Relaxed surfaces of SiAl3Ni4 (P-3m1)

Miller indices refer to the conventional cell with roughly a = 3.9 Å, c = 7.2 Å. A slab's termination, or an adsorbate's site, needn't be the most stable one. Unless it was free, the lattice is the bulk crystal's, which may come from another functional.

A (0001) slab (6 Al, 8 Ni and 2 Si atoms), relaxed in RPBE with the first 8 atoms held:
16
Lattice="3.9586 0 0 -1.9793 3.4283 0 0 0 27.9169" pbc="T T F"
Ni 0 2.286 5.892
Si 0 0 6.33
Ni 1.979 1.143 6.975
Al 0 2.286 8.318
Ni 1.979 1.143 9.502
Al 0 0 10.173
Ni 0 2.286 10.844
Al 1.979 1.143 12.052
Ni 0 2.286 13.37
Si 0 0 13.991
Ni 1.979 1.143 14.614
Al 0 2.286 15.954
Ni 1.979 1.143 17.099
Al 0 0 17.85
Ni 0 2.286 18.603
Al 1.979 1.143 19.562

A (0001) slab with Cl added as an adsorbate (18 Al, 1 Cl, 24 Ni and 6 Si atoms), relaxed in RPBE with the first 24 atoms held:
49
Lattice="0 6.8566 0 -5.938 3.4283 0 0 0 27.9169" pbc="T T F"
Ni -3.959 2.286 5.892
Ni 0 2.286 5.892
Ni -1.979 5.714 5.892
Si 0 0 6.33
Si -1.979 3.428 6.33
Si -3.959 6.857 6.33
Ni -1.979 1.143 6.975
Ni -3.959 4.571 6.975
Ni 0 4.571 6.975
Al -3.959 2.286 8.318
Al 0 2.286 8.318
Al -1.979 5.714 8.318
Ni -1.979 1.143 9.502
Ni -3.959 4.571 9.502
Ni 0 4.571 9.502
Al 0 0 10.173
Al -1.979 3.428 10.173
Al -3.959 6.857 10.173
Ni -3.959 2.286 10.844
Ni 0 2.286 10.844
Ni -1.979 5.714 10.844
Al -1.979 1.143 12.052
Al -3.959 4.571 12.052
Al 0 4.571 12.052
Ni 0 2.295 13.379
Ni -1.971 5.709 13.379
Ni -3.967 9.137 13.379
Si -1.979 3.429 13.995
Si -3.959 6.857 13.995
Si 0 6.856 13.995
Ni -1.979 1.143 14.587
Ni -3.959 4.571 14.587
Ni 0 4.571 14.642
Al 0 2.292 15.96
Al -1.974 5.711 15.96
Al -3.964 9.139 15.96
Ni -1.979 1.143 17.054
Ni -3.959 4.571 17.054
Ni 0 4.571 17.184
Al 0 0.006 17.886
Al -1.985 3.425 17.886
Al -3.953 6.853 17.886
Ni -3.955 2.288 18.538
Ni 0 2.281 18.538
Ni -1.983 5.716 18.538
Al -1.979 1.143 19.538
Al -3.959 4.571 19.538
Al 0 4.571 19.728
Cl 0 4.571 21.878

A (0001) slab with Cl added as an adsorbate (18 Al, 1 Cl, 24 Ni and 6 Si atoms), relaxed in RPBE with the first 24 atoms held:
49
Lattice="0 6.8566 0 -5.938 3.4283 0 0 0 27.9169" pbc="T T F"
Ni -3.959 2.286 5.892
Ni 0 2.286 5.892
Ni -1.979 5.714 5.892
Si 0 0 6.33
Si -1.979 3.428 6.33
Si -3.959 6.857 6.33
Ni -1.979 1.143 6.975
Ni -3.959 4.571 6.975
Ni 0 4.571 6.975
Al -3.959 2.286 8.318
Al 0 2.286 8.318
Al -1.979 5.714 8.318
Ni -1.979 1.143 9.502
Ni -3.959 4.571 9.502
Ni 0 4.571 9.502
Al 0 0 10.173
Al -1.979 3.428 10.173
Al -3.959 6.857 10.173
Ni -3.959 2.286 10.844
Ni 0 2.286 10.844
Ni -1.979 5.714 10.844
Al -1.979 1.143 12.052
Al -3.959 4.571 12.052
Al 0 4.571 12.052
Ni -0.005 2.283 13.363
Ni -1.983 5.713 13.373
Ni -3.961 9.139 13.373
Si -1.981 3.424 13.963
Si -3.962 6.854 13.968
Si -0.005 6.857 13.963
Ni -3.963 4.567 14.626
Ni -0.006 4.569 14.626
Ni -1.981 7.998 14.641
Al -0.006 2.282 15.943
Al -1.981 5.723 15.951
Al -3.951 9.136 15.951
Ni -3.957 4.581 17.113
Ni -5.928 7.996 17.113
Ni -1.975 1.145 17.169
Al -1.952 3.421 17.758
Al -5.931 3.455 17.758
Al -3.971 6.849 17.789
Ni -3.95 2.296 18.589
Ni -5.892 5.74 18.644
Ni -1.967 5.716 18.589
Al -3.789 4.492 19.529
Al -5.921 8.185 19.529
Al -2.158 7.896 19.604
Cl -0.616 1.93 21.033

A (0001) slab with OH added as an adsorbate (18 Al, 1 H, 24 Ni, 1 O and 6 Si atoms), relaxed in RPBE with the first 24 atoms held:
50
Lattice="0 6.8566 0 -5.938 3.4283 0 0 0 27.9169" pbc="T T F"
Ni -3.959 2.286 5.892
Ni 0 2.286 5.892
Ni -1.979 5.714 5.892
Si 0 0 6.33
Si -1.979 3.428 6.33
Si -3.959 6.857 6.33
Ni -1.979 1.143 6.975
Ni -3.959 4.571 6.975
Ni 0 4.571 6.975
Al -3.959 2.286 8.318
Al 0 2.286 8.318
Al -1.979 5.714 8.318
Ni -1.979 1.143 9.502
Ni -3.959 4.571 9.502
Ni 0 4.571 9.502
Al 0 0 10.173
Al -1.979 3.428 10.173
Al -3.959 6.857 10.173
Ni -3.959 2.286 10.844
Ni 0 2.286 10.844
Ni -1.979 5.714 10.844
Al -1.979 1.143 12.052
Al -3.959 4.571 12.052
Al 0 4.571 12.052
Ni -5.937 5.725 13.378
Ni -1.969 5.71 13.379
Ni -3.966 9.138 13.379
Si -5.936 3.428 13.996
Si -1.977 3.43 13.995
Si -3.958 6.858 13.995
Ni -1.978 1.144 14.59
Ni -3.957 4.572 14.59
Ni -5.936 8.001 14.648
Al -5.935 5.722 15.957
Al -1.97 5.712 15.962
Al -3.962 9.14 15.961
Ni -1.973 1.144 17.056
Ni -3.957 4.573 17.055
Ni -5.934 8.003 17.195
Al -5.934 3.432 17.895
Al -1.984 3.428 17.879
Al -3.946 6.855 17.88
Ni -3.95 2.291 18.544
Ni -5.934 5.709 18.527
Ni -1.98 5.72 18.545
Al -1.975 1.155 19.539
Al -3.955 4.583 19.538
Al 0 4.513 19.749
O -5.927 7.86 21.487
H -5.924 8.671 22.013

A (0001) slab with OH added as an adsorbate (18 Al, 1 H, 24 Ni, 1 O and 6 Si atoms), relaxed in RPBE with the first 24 atoms held:
50
Lattice="0 6.8566 0 -5.938 3.4283 0 0 0 27.9169" pbc="T T F"
Ni -3.959 2.286 5.892
Ni 0 2.286 5.892
Ni -1.979 5.714 5.892
Si 0 0 6.33
Si -1.979 3.428 6.33
Si -3.959 6.857 6.33
Ni -1.979 1.143 6.975
Ni -3.959 4.571 6.975
Ni 0 4.571 6.975
Al -3.959 2.286 8.318
Al 0 2.286 8.318
Al -1.979 5.714 8.318
Ni -1.979 1.143 9.502
Ni -3.959 4.571 9.502
Ni 0 4.571 9.502
Al 0 0 10.173
Al -1.979 3.428 10.173
Al -3.959 6.857 10.173
Ni -3.959 2.286 10.844
Ni 0 2.286 10.844
Ni -1.979 5.714 10.844
Al -1.979 1.143 12.052
Al -3.959 4.571 12.052
Al 0 4.571 12.052
Ni -3.958 2.287 13.37
Ni -5.932 5.711 13.366
Ni -1.979 5.713 13.37
Si -5.936 3.43 13.969
Si -1.978 3.428 13.969
Si -3.958 6.855 13.966
Ni -3.96 4.573 14.639
Ni -5.934 7.999 14.624
Ni -1.977 7.996 14.623
Al -3.956 2.301 15.946
Al -1.992 5.706 15.948
Al -0.001 2.285 15.952
Ni -1.983 1.163 17.105
Ni -0.023 4.565 17.107
Ni -3.966 4.577 17.172
Al -0.019 0.035 17.76
Al -1.963 3.418 17.831
Al -3.996 6.856 17.757
Ni -1.999 5.742 18.567
Ni -3.998 9.153 18.551
Ni -0.047 2.309 18.744
Al -0.037 4.744 19.53
Al -2.174 7.959 19.53
Al -3.767 4.468 19.613
O -4.984 5.257 20.682
H -5.585 4.67 21.172
